Relaxed structures from a DFT study of these cases:
- an O vacancy with added H near the interface of amorphous Al2O3 on amorphous InGa3Zn2O8
- an O vacancy near the interface of amorphous Al2O3 on amorphous InGa3Zn2O8

They can include metastable forms and reference structures, such as a clean host or a free molecule. Learned potentials proposed many of the starting structures, and made any amorphous part.

A periodic cell (Al52Ga30HIn10O157Zn20, net moment 1 μB), relaxed in r2SCAN:
270
Lattice="11 0 0 0 11 0 0 0 25.3497" pbc="T T T"
Ga 8.364 3.915 0.224
O 7.867 9.382 0.219
O 0.28 9.906 0.281
In 2.504 3.903 0.438
Zn 7.559 0.334 0.723
Zn 3.592 0.689 0.682
O 5.611 7.188 0.724
Ga 9.582 9.094 0.927
Ga 5.536 5.223 0.955
Ga 3.439 7.341 0.988
O 3.68 5.471 1.148
O 8.948 5.475 1.145
O 5.776 3.185 1.203
In 10.983 6.194 1.25
O 1.516 7.73 1.186
O 8.975 2.83 1.601
O 2.976 2.292 1.683
Zn 10.919 2.871 1.69
O 3.284 10.117 1.733
O 0.359 0.99 1.756
Zn 1.437 9.698 1.903
O 8.984 10.56 2.14
O 6.265 0.349 2.187
O 0.789 4.463 2.315
O 9.865 7.805 2.326
Ga 6.028 2.096 2.625
O 6.01 5.497 2.788
Zn 8.303 6.409 2.76
O 3.938 7.825 2.758
O 7.257 8.008 3.078
Ga 10.293 0.389 3.157
Zn 8.688 3.685 3.269
Ga 5.627 7.28 3.295
Ga 3.86 9.882 3.447
Ga 2.803 2.014 3.466
In 7.297 10.019 3.48
O 0.373 9.835 3.609
O 0.94 6.725 3.844
O 4.633 2.546 3.869
O 7.281 2.463 3.929
Zn 4.775 4.585 3.911
Ga 10.696 8.072 3.969
Ga 1.252 4.822 4.073
O 2.86 0.348 4.152
O 10.009 1.87 4.273
O 8.722 5.252 4.3
Zn 2.792 7.133 4.272
O 5.424 9.783 4.407
O 1.738 2.96 4.59
O 3.1 5.222 4.668
O 2.968 8.894 5.011
O 8.65 10.686 4.965
O 5.192 7.21 5.135
Zn 1.6 10.289 5.122
Ga 8.314 1.542 5.203
Ga 5.447 2.464 5.576
O 5.889 4.262 5.636
O 10.075 8.035 5.67
O 0.522 4.745 5.831
Zn 10.696 2.948 5.856
Ga 4.63 8.827 5.946
O 6.642 1.179 6.102
In 7.827 4.997 6.215
Zn 4.827 5.876 6.413
O 8.756 2.881 6.498
In 2.441 3.911 6.526
Zn 10.782 6.374 6.653
In 9.141 9.577 6.738
O 3.997 2.391 6.755
O 0.755 10.303 6.811
O 4.539 10.433 6.981
O 7.102 9.179 7.28
Ga 6.323 10.827 7.318
O 0.951 2.5 7.442
Zn 1.742 0.748 7.537
O 9.205 5.757 7.503
O 1.359 7.09 7.569
O 6.336 6.018 7.659
O 4.24 8.03 7.749
O 3.675 5.082 7.755
Ga 0.936 8.793 7.931
O 8.905 0.274 8.09
Ga 4.468 1.905 8.468
In 8.043 2.21 8.488
O 10.16 8.894 8.543
Ga 3.9 9.742 8.637
O 6.124 1.102 8.709
Zn 2.921 6.682 8.739
In 6.19 7.817 8.807
O 3.161 0.692 8.886
Ga 5.455 4.825 8.931
O 7.125 3.985 9.094
Ga 0.358 2.691 9.221
O 2.147 9.385 9.184
Zn 8.788 5.122 9.258
O 9.65 3.218 9.561
O 4.516 3.273 9.679
O 0.231 0.885 9.849
O 5.371 9.622 9.791
Ga 9.594 10.915 9.815
O 1.606 3.917 9.85
O 4.835 6.296 9.946
O 7.798 7.308 10.005
Ga 9.526 7.896 9.96
Zn 1.918 0.03 10.317
O 10.098 6.216 10.378
Zn 6.305 0.183 10.573
O 8.182 0.974 10.583
O 2.166 6.872 10.707
Ga 3.09 3.336 10.821
O 9.791 9.458 11.039
In 0.741 5.344 11.215
O 2.465 1.688 11.49
H 2.557 9.768 11.507
In 9.141 2.571 11.675
Zn 7.812 6.292 11.745
Ga 4.372 6.387 11.741
Ga 2.116 8.278 11.919
O 5.305 1.026 12.065
O 0.02 3.446 12.105
O 8.228 4.455 12.148
O 3.519 4.661 12.051
O 6.038 6.887 12.405
Zn 3.651 0.442 12.681
Ga 0.99 1.572 12.715
O 10.256 0.987 12.831
Ga 9.812 9.105 12.885
O 3.498 7.56 12.966
O 8.481 7.813 12.997
O 0.592 8.315 13.037
O 0.641 5.624 13.307
Ga 6.213 1.862 13.406
O 1.985 0.046 13.457
Ga 6.717 8.228 13.526
O 8.042 2.103 13.632
O 6.007 3.671 13.668
Zn 4.137 4.132 13.762
Al 7.847 4.092 13.833
O 6.571 10.031 13.767
Al 0.178 4.036 13.894
O 1.393 2.729 14.035
Al 0.695 7.041 14.3
O 9.705 10.001 14.487
Ga 9.448 0.918 14.6
O 9.54 4.006 14.608
O 7.506 5.604 14.795
Al 3.759 7.522 14.813
O 4.215 5.713 14.991
O 5.508 1.35 15.101
O 5.777 7.617 15.094
O 3.404 9.32 15.098
Al 2.03 10.469 15.121
O 2.114 6.821 15.261
Al 6.483 10.833 15.306
O 10.353 7.267 15.379
O 3.328 3.431 15.504
Al 5.886 5.793 15.618
Al 8.78 6.492 15.74
Al 1.524 2.501 15.811
O 0.865 4.294 15.814
Al 2.562 5.137 15.839
O 8.063 0.38 15.915
O 10.567 1.899 15.894
O 2.344 0.941 16.031
Al 9.98 8.985 15.993
O 0.722 9.655 16.033
O 8.289 8.211 16.108
Al 4.825 2.695 16.163
Al 9.829 3.55 16.388
O 5.849 4.128 16.475
O 5.773 9.804 16.521
Al 6.622 8.215 16.746
Al 4.108 9.365 16.745
O 9.034 5.178 16.939
O 8.141 2.87 16.969
O 4.1 7.648 17.009
O 6.727 6.372 17.18
Al 7.361 4.427 17.371
Al 8.032 1.207 17.484
O 2.647 5.302 17.589
O 4.395 1.947 17.661
O 2.966 10.203 17.665
O 1.639 2.579 17.75
Al 1.219 9.633 17.765
Al 2.771 1.03 17.913
Al 2.934 6.973 18.142
O 10.265 9.129 18.085
O 10.415 3.478 18.183
O 1.478 7.964 18.225
O 6.612 0.614 18.34
Al 1.285 4.34 18.35
O 9.447 0.824 18.477
Al 0.012 1.809 18.516
O 6.925 8.541 18.473
O 0.986 0.226 18.567
O 0.212 5.737 18.583
Al 9.551 5.067 18.947
Al 7.333 6.839 18.938
Al 10.839 7.442 18.95
O 7.594 4.788 19.09
O 9.082 6.876 19.075
Al 5.22 1.562 19.218
Al 9.543 10.257 19.34
Al 6.46 10.062 19.398
O 4.801 9.359 19.643
O 3.476 0.952 19.672
O 3.541 6.797 19.769
O 6.051 2.913 20.134
O 1.976 4.248 20.068
O 6.041 6.444 20.093
O 0.564 1.912 20.231
O 8.052 10.094 20.226
Al 1.081 0.165 20.467
Al 6.227 4.703 20.532
O 5.789 0.464 20.629
Al 4.989 7.837 20.63
O 2.191 9.751 20.584
O 9.872 4.709 20.671
O 0.272 7.508 20.67
Al 3.87 10.482 20.677
Al 3.027 5.501 20.825
O 10.536 10.333 20.762
Al 1.391 3.035 21.248
O 4.453 4.604 21.39
Al 6.654 1.815 21.491
Al 0.125 5.838 21.537
Al 1.814 8.161 21.531
O 6.339 8.599 21.592
O 1.882 6.257 21.926
O 3.677 8.201 21.879
Al 7.698 9.58 21.892
O 8.336 2.349 21.97
O 7.271 4.885 22.032
Al 8.955 4.214 22.142
O 1.097 0.421 22.264
O 2.771 2.456 22.255
O 0.494 3.986 22.394
O 3.998 10.932 22.487
Al 10.715 10.191 22.587
Al 4.21 3.402 22.672
O 9.187 9.065 22.715
O 7.187 0.111 22.845
O 5.702 2.466 22.847
O 9.86 6.045 22.765
Al 2.567 0.83 23.047
O 0.906 8.843 23.033
Al 6.653 5.773 23.447
O 5.077 6.391 23.424
Al 8.529 1.37 23.467
Al 4.291 7.914 23.48
Al 5.459 10.809 23.531
Al 9.323 7.483 23.552
O 10.031 0.484 23.872
O 9.319 3.77 23.937
O 7.652 7.121 24.042
Al 0.086 3.977 24.073
O 5.463 9.145 24.141
O 4.097 3.495 24.431
O 2.96 8.027 24.63
O 2.152 0.559 24.699
Al 5.756 2.6 24.773
O 6.692 4.583 24.826
Al 1.13 8.401 24.78
O 5.165 0.87 24.903
O 7.579 1.919 24.868
O 0.966 5.179 24.996
O 10.343 7.713 24.988
O 0.557 2.604 25.083
Al 6.654 8.204 25.075
Al 0.445 0.76 25.236

A periodic cell (Al52Ga30HIn10O157Zn20, charge +1), relaxed in r2SCAN:
270
Lattice="11 0 0 0 11 0 0 0 25.3497" pbc="T T T"
Ga 8.359 3.912 0.229
O 7.868 9.38 0.225
O 0.282 9.912 0.295
In 2.507 3.906 0.434
Zn 7.557 0.326 0.703
Zn 3.588 0.69 0.678
O 5.607 7.203 0.713
Ga 5.539 5.232 0.943
Ga 9.587 9.093 0.933
Ga 3.447 7.349 0.981
O 3.685 5.476 1.143
O 8.951 5.476 1.14
O 5.789 3.186 1.203
In 10.986 6.198 1.239
O 1.523 7.731 1.182
O 8.965 2.834 1.622
O 2.983 2.299 1.682
Zn 10.912 2.882 1.699
O 3.285 10.124 1.737
O 0.363 1.002 1.768
Zn 1.443 9.693 1.911
O 8.997 10.557 2.148
O 6.277 0.346 2.175
O 0.781 4.476 2.325
O 9.881 7.801 2.336
Ga 6.04 2.088 2.615
O 6.023 5.504 2.772
Zn 8.316 6.405 2.762
O 3.947 7.833 2.755
O 7.273 8.005 3.079
Ga 10.309 0.383 3.163
Zn 8.658 3.686 3.281
Ga 5.638 7.286 3.282
Ga 3.866 9.888 3.449
Ga 2.818 2.013 3.464
In 7.309 10.018 3.463
O 0.389 9.836 3.628
O 4.651 2.543 3.861
Zn 4.788 4.578 3.882
O 0.973 6.739 3.868
O 7.276 2.429 3.956
Ga 10.718 8.073 3.975
Ga 1.275 4.838 4.071
O 2.862 0.351 4.155
O 10.026 1.845 4.303
O 8.726 5.247 4.31
Zn 2.825 7.143 4.282
O 5.44 9.799 4.391
O 1.753 2.966 4.581
O 3.127 5.221 4.658
O 2.99 8.908 5.027
O 8.646 10.667 4.97
O 5.207 7.225 5.125
Ga 8.341 1.526 5.229
Zn 1.626 10.306 5.155
Ga 5.516 2.467 5.548
O 5.926 4.275 5.603
O 10.075 8.001 5.67
O 0.553 4.749 5.83
Zn 10.704 2.972 5.853
Ga 4.668 8.848 5.938
O 6.691 1.197 6.162
In 7.832 5.008 6.228
Zn 4.838 5.867 6.375
O 8.781 2.89 6.508
In 2.47 3.865 6.501
O 4.07 2.424 6.724
Zn 10.793 6.352 6.661
In 9.147 9.547 6.716
O 0.682 10.25 6.792
O 4.613 10.44 6.979
O 7.12 9.149 7.289
O 0.958 2.525 7.442
Ga 6.39 10.824 7.369
O 9.208 5.761 7.516
O 6.324 6.016 7.648
O 1.33 7.072 7.641
Zn 1.486 0.689 7.724
O 3.68 5.074 7.714
O 4.234 8.045 7.734
Ga 0.916 8.78 7.96
O 8.825 0.26 8.05
Ga 4.452 1.89 8.433
In 8.04 2.221 8.491
O 10.133 8.941 8.571
Ga 3.898 9.768 8.607
O 6.119 1.116 8.739
Zn 2.959 6.68 8.699
O 3.141 0.685 8.823
In 6.167 7.806 8.802
Ga 5.43 4.808 8.91
O 7.116 3.992 9.07
Ga 0.372 2.751 9.227
O 2.144 9.408 9.168
Zn 8.791 5.137 9.28
O 9.651 3.227 9.549
O 0.265 0.846 9.626
O 4.481 3.259 9.655
Ga 9.605 10.9 9.748
O 1.612 3.978 9.83
O 5.372 9.631 9.773
O 4.803 6.286 9.911
O 7.781 7.265 9.995
Ga 9.492 7.908 9.973
O 10.151 6.262 10.339
Zn 1.992 0.073 10.353
Zn 6.267 0.235 10.578
O 8.236 0.986 10.562
Ga 3.061 3.307 10.82
O 2.28 6.887 10.804
O 9.751 9.475 11.036
In 0.76 5.383 11.23
O 2.369 1.696 11.408
H 2.393 9.805 11.506
In 9.204 2.565 11.677
Zn 7.677 6.277 11.732
Ga 4.203 6.424 11.689
O 3.491 4.645 12.043
Ga 2.072 8.336 11.98
O 5.296 0.958 12.112
O 10.959 3.584 12.072
O 8.185 4.465 12.112
O 5.909 6.88 12.371
O 10.418 0.987 12.847
Ga 1.234 1.375 12.838
Ga 9.758 9.105 12.876
O 3.481 7.67 13.029
O 8.341 7.897 12.96
O 0.52 8.303 13.043
O 0.726 5.629 13.338
Zn 4.243 10.742 13.295
Ga 6.215 1.894 13.364
Ga 6.582 8.187 13.513
O 2.282 10.953 13.53
O 8.069 2.068 13.569
O 6.02 3.679 13.684
Zn 4.137 4.15 13.749
Al 0.173 4.028 13.839
Al 7.853 4.119 13.809
O 6.146 9.995 13.8
O 1.38 2.718 14.017
Al 0.689 7.044 14.325
O 9.648 10.011 14.472
Ga 9.479 0.94 14.572
O 9.532 4.005 14.58
O 7.494 5.625 14.775
Al 3.756 7.534 14.885
O 4.195 5.721 14.995
O 5.459 1.346 15.067
O 5.764 7.607 15.127
O 3.5 9.357 15.168
Al 2.084 10.462 15.221
O 2.1 6.861 15.313
O 10.319 7.273 15.363
Al 6.426 10.847 15.352
O 3.311 3.445 15.493
Al 5.875 5.782 15.624
Al 1.507 2.527 15.806
O 0.845 4.296 15.801
Al 2.537 5.143 15.834
Al 8.752 6.5 15.755
O 8.022 0.389 15.875
O 10.556 1.905 15.882
O 2.323 0.978 16.049
Al 9.962 8.993 15.981
O 0.709 9.654 16.021
O 8.278 8.229 16.112
Al 4.796 2.704 16.158
Al 9.825 3.56 16.37
O 5.838 4.125 16.474
O 5.79 9.795 16.581
Al 6.636 8.205 16.78
O 8.131 2.864 16.949
O 9.022 5.173 16.926
Al 4.139 9.351 16.879
O 4.083 7.628 17.032
O 6.735 6.364 17.179
Al 7.356 4.412 17.373
Al 8.014 1.201 17.47
O 2.632 5.288 17.586
O 2.907 10.218 17.633
O 4.386 1.939 17.652
O 1.62 2.593 17.759
Al 1.172 9.633 17.776
Al 2.745 1.052 17.922
Al 2.897 6.953 18.147
O 10.254 9.134 18.079
O 10.393 3.482 18.179
O 1.46 7.967 18.231
O 6.607 0.606 18.347
O 9.439 0.829 18.448
Al 1.278 4.338 18.366
Al 10.993 1.82 18.521
O 6.924 8.514 18.509
O 0.96 0.233 18.57
O 0.208 5.735 18.583
Al 9.55 5.057 18.952
Al 7.329 6.812 18.962
Al 10.826 7.436 18.961
O 7.587 4.781 19.092
O 9.078 6.865 19.077
Al 5.216 1.548 19.21
Al 9.546 10.278 19.332
Al 6.45 10.029 19.451
O 4.745 9.361 19.558
O 3.457 0.953 19.664
O 3.524 6.787 19.765
O 6.046 2.893 20.139
O 1.968 4.253 20.079
O 6.024 6.428 20.102
O 0.549 1.921 20.234
O 8.066 10.145 20.223
Al 1.074 0.173 20.469
Al 6.211 4.684 20.542
O 5.755 0.441 20.627
Al 4.96 7.839 20.578
O 2.178 9.755 20.581
O 9.871 4.708 20.676
O 0.265 7.502 20.678
Al 3.861 10.481 20.667
Al 3.023 5.498 20.84
O 10.535 10.332 20.759
Al 1.384 3.034 21.255
O 4.447 4.593 21.396
Al 6.652 1.787 21.494
Al 1.805 8.167 21.53
O 6.327 8.685 21.454
Al 0.127 5.833 21.55
O 1.885 6.267 21.939
O 3.682 8.217 21.856
Al 7.705 9.606 21.877
O 8.334 2.353 21.962
O 7.266 4.88 22.032
Al 8.947 4.206 22.139
O 1.084 0.43 22.265
O 2.763 2.453 22.259
O 0.496 3.992 22.401
O 3.984 10.931 22.485
Al 10.709 10.198 22.586
Al 4.208 3.388 22.673
O 9.178 9.071 22.711
O 7.184 0.133 22.827
O 5.698 2.448 22.848
O 9.861 6.038 22.78
Al 2.557 0.828 23.047
O 0.901 8.851 23.035
Al 6.651 5.775 23.441
O 5.082 6.408 23.402
Al 8.541 1.398 23.469
Al 9.325 7.487 23.549
Al 4.285 7.924 23.462
Al 5.452 10.823 23.516
O 10.028 0.489 23.88
O 9.314 3.748 23.938
O 7.648 7.132 24.021
Al 0.081 3.978 24.078
O 5.486 9.146 24.091
O 4.102 3.492 24.433
O 2.967 8.045 24.625
O 2.146 0.563 24.702
Al 5.754 2.594 24.774
O 6.692 4.594 24.826
Al 1.133 8.413 24.781
O 5.168 0.863 24.907
O 7.579 1.924 24.871
O 0.968 5.179 24.997
O 10.341 7.722 24.99
O 0.552 2.611 25.096
Al 6.654 8.211 25.059
Al 0.443 0.765 25.245

A periodic cell (Al52Ga30HIn10O157Zn20, charge +1), relaxed in r2SCAN:
270
Lattice="11 0 0 0 11 0 0 0 25.3497" pbc="T T T"
Ga 8.345 3.859 0.224
O 7.848 9.371 0.217
O 0.263 9.896 0.299
In 2.489 3.868 0.421
Zn 7.495 0.302 0.725
Zn 3.586 0.729 0.725
O 5.821 7.138 0.901
Ga 9.55 9.092 0.933
Ga 5.558 5.191 0.957
Ga 3.248 7.241 1.004
O 3.688 5.44 1.106
O 5.747 3.159 1.213
O 8.854 5.445 1.166
In 10.868 6.164 1.21
O 1.413 7.713 1.2
O 8.974 2.813 1.625
O 0.323 1.004 1.739
Zn 10.925 2.891 1.701
O 2.915 2.317 1.762
Zn 1.434 9.665 1.904
O 3.16 10.407 2.059
O 6.239 0.353 2.22
O 8.937 10.538 2.156
O 9.803 7.776 2.329
O 0.687 4.522 2.365
Ga 6.007 2.102 2.65
O 3.864 7.837 2.65
O 5.983 5.447 2.815
Zn 8.224 6.4 2.787
Ga 10.25 0.405 3.113
Ga 5.575 7.292 3.058
O 7.226 8.003 3.25
Zn 8.661 3.703 3.266
Ga 2.73 2.041 3.545
In 7.248 10.023 3.518
O 0.31 9.832 3.575
Ga 3.775 10.141 3.725
O 4.597 2.532 3.902
Zn 4.741 4.6 3.945
O 0.975 6.795 3.912
Ga 10.651 8.051 3.947
O 7.254 2.475 3.961
Ga 1.197 4.903 4.108
O 10 1.838 4.272
O 8.713 5.252 4.318
Zn 2.874 7.168 4.256
O 5.395 9.916 4.52
O 2.741 0.529 4.608
O 1.645 3.038 4.603
O 3.071 5.22 4.694
O 5.028 7.25 5.019
O 2.935 8.955 5.016
O 8.592 10.69 5.005
Zn 1.36 10.112 5.149
Ga 8.323 1.555 5.218
Ga 5.46 2.491 5.579
O 5.886 4.278 5.677
O 10.143 8.137 5.687
Zn 10.787 2.913 5.825
O 0.503 4.817 5.892
Ga 4.612 8.83 5.981
O 6.654 1.241 6.162
In 7.848 4.999 6.246
Zn 4.851 5.943 6.364
O 8.82 2.895 6.486
In 2.414 4.022 6.563
Zn 10.823 6.471 6.716
O 3.978 2.39 6.774
In 9.051 9.546 6.752
Zn 2.462 0.879 6.871
O 1.069 10.46 6.954
O 4.486 10.479 6.993
O 7.018 9.189 7.248
Ga 6.285 10.86 7.327
O 1.092 2.457 7.355
O 9.191 5.889 7.488
O 6.329 6.109 7.616
O 1.367 7.227 7.636
O 3.707 5.148 7.738
O 4.221 8.098 7.788
Ga 1.008 8.953 8.021
O 8.854 0.257 8.06
Ga 4.53 1.97 8.528
In 8.075 2.217 8.459
O 10.181 8.988 8.54
O 6.156 1.134 8.724
Ga 3.901 9.807 8.709
O 3.244 0.728 8.845
Zn 2.932 6.731 8.76
In 6.191 7.845 8.844
O 7.145 4.025 8.913
Ga 5.474 4.882 8.88
Ga 0.396 2.667 9.077
Zn 8.851 5.139 9.219
O 2.174 9.426 9.398
O 9.693 3.257 9.463
O 4.548 3.35 9.691
O 1.622 3.9 9.788
O 5.431 9.664 9.778
Ga 9.592 10.909 9.775
O 0.138 0.967 9.879
O 4.881 6.316 9.944
Ga 9.564 7.915 9.937
O 7.84 7.312 9.973
Zn 1.87 0.226 10.115
O 10.167 6.242 10.318
O 8.207 1.009 10.543
Zn 6.346 0.216 10.591
O 2.236 6.863 10.707
Ga 3.082 3.332 10.806
O 9.782 9.473 11.019
In 0.784 5.344 11.189
O 2.468 1.67 11.443
In 9.202 2.572 11.637
H 2.962 9.707 11.609
Zn 7.84 6.295 11.728
Ga 4.393 6.354 11.745
Ga 2.225 8.302 11.907
O 5.288 1.004 12.042
O 3.514 4.639 12.04
O 0.051 3.471 12.067
O 8.239 4.442 12.091
O 6.067 6.884 12.373
Zn 3.632 0.251 12.534
Ga 1.02 1.548 12.71
O 10.267 1.015 12.813
Ga 9.848 9.096 12.861
O 3.521 7.481 12.991
O 8.507 7.808 12.966
O 0.649 8.325 12.975
O 0.663 5.626 13.277
O 1.96 0.027 13.429
Ga 6.191 1.855 13.382
Ga 6.737 8.215 13.513
O 8.031 2.097 13.585
O 6 3.669 13.615
O 6.581 10.017 13.743
Zn 4.124 4.114 13.764
Al 7.851 4.072 13.786
Al 0.193 4.038 13.864
O 1.411 2.733 14.008
Al 0.731 7.05 14.256
O 9.723 10.001 14.452
Ga 9.45 0.922 14.572
O 9.55 3.994 14.568
O 7.518 5.585 14.76
Al 3.769 7.495 14.829
O 4.222 5.689 15.002
O 5.521 1.344 15.085
O 5.791 7.597 15.075
O 3.404 9.309 15.069
Al 2.026 10.459 15.093
O 2.116 6.805 15.261
O 10.366 7.268 15.314
Al 6.492 10.825 15.281
O 3.327 3.414 15.503
Al 5.902 5.769 15.597
Al 8.805 6.474 15.693
Al 1.528 2.485 15.791
O 0.86 4.278 15.8
Al 2.56 5.123 15.839
O 8.075 0.369 15.892
O 10.577 1.889 15.865
O 2.344 0.923 16.016
Al 9.989 8.974 15.956
O 0.726 9.64 16.02
O 8.304 8.19 16.08
Al 4.83 2.679 16.153
Al 9.854 3.547 16.361
O 5.87 4.102 16.448
O 5.782 9.793 16.496
Al 6.633 8.198 16.717
Al 4.111 9.362 16.712
O 9.05 5.172 16.911
O 8.166 2.86 16.951
O 4.095 7.643 16.984
O 6.73 6.354 17.163
Al 7.379 4.412 17.348
Al 8.049 1.197 17.463
O 2.647 5.29 17.588
O 4.399 1.932 17.651
O 1.641 2.56 17.741
O 2.978 10.187 17.66
Al 1.222 9.618 17.752
Al 2.774 1.014 17.902
Al 2.942 6.965 18.134
O 10.27 9.113 18.084
O 10.423 3.465 18.176
O 1.483 7.952 18.224
O 6.623 0.613 18.329
Al 1.293 4.321 18.354
O 6.928 8.531 18.446
O 9.45 0.804 18.473
Al 0.018 1.792 18.516
O 0.998 0.206 18.568
O 0.221 5.719 18.607
Al 9.555 5.049 18.943
Al 7.335 6.827 18.914
Al 10.841 7.432 18.945
O 7.595 4.771 19.073
O 9.084 6.858 19.066
Al 5.222 1.561 19.208
Al 9.538 10.234 19.338
Al 6.467 10.06 19.358
O 3.485 0.943 19.667
O 4.828 9.345 19.679
O 3.547 6.788 19.767
O 6.032 2.916 20.141
O 1.996 4.222 20.068
O 6.054 6.442 20.092
O 0.57 1.891 20.233
O 8.038 10.052 20.228
Al 1.089 0.144 20.469
Al 6.236 4.702 20.523
O 5.793 0.463 20.626
O 2.215 9.738 20.61
O 9.857 4.689 20.673
O 0.264 7.505 20.67
Al 4.992 7.822 20.654
Al 3.892 10.491 20.682
Al 3.026 5.492 20.824
O 10.535 10.323 20.759
Al 1.398 3.014 21.246
O 4.458 4.627 21.436
Al 6.636 1.817 21.491
Al 0.115 5.826 21.519
Al 1.812 8.14 21.532
O 6.316 8.548 21.683
O 1.866 6.236 21.919
O 3.673 8.132 21.916
Al 7.675 9.552 21.897
O 8.318 2.326 21.988
O 7.26 4.873 22.039
Al 8.946 4.196 22.147
O 1.096 0.398 22.279
O 2.773 2.424 22.255
O 0.496 3.964 22.391
O 4.006 10.901 22.508
Al 10.705 10.177 22.578
Al 4.201 3.381 22.675
O 9.179 9.054 22.709
O 9.869 6.025 22.769
O 7.172 0.07 22.877
O 5.691 2.445 22.861
O 0.888 8.824 23.036
Al 2.569 0.802 23.061
Al 8.507 1.327 23.473
Al 6.639 5.744 23.464
Al 9.309 7.468 23.527
Al 4.266 7.894 23.528
O 5.071 6.381 23.62
Al 5.452 10.762 23.568
O 10.027 0.471 23.881
O 9.318 3.764 23.949
O 7.653 7.089 24.033
Al 0.083 3.975 24.063
O 5.425 9.111 24.227
O 4.072 3.443 24.439
O 2.161 0.539 24.73
O 2.915 8.02 24.675
Al 5.748 2.58 24.774
O 6.676 4.522 24.819
Al 1.071 8.394 24.776
O 5.162 0.841 24.939
O 7.574 1.899 24.883
O 0.951 5.176 25.012
O 10.299 7.707 24.987
O 0.577 2.609 25.084
Al 6.665 8.153 25.088
Al 0.435 0.756 25.232
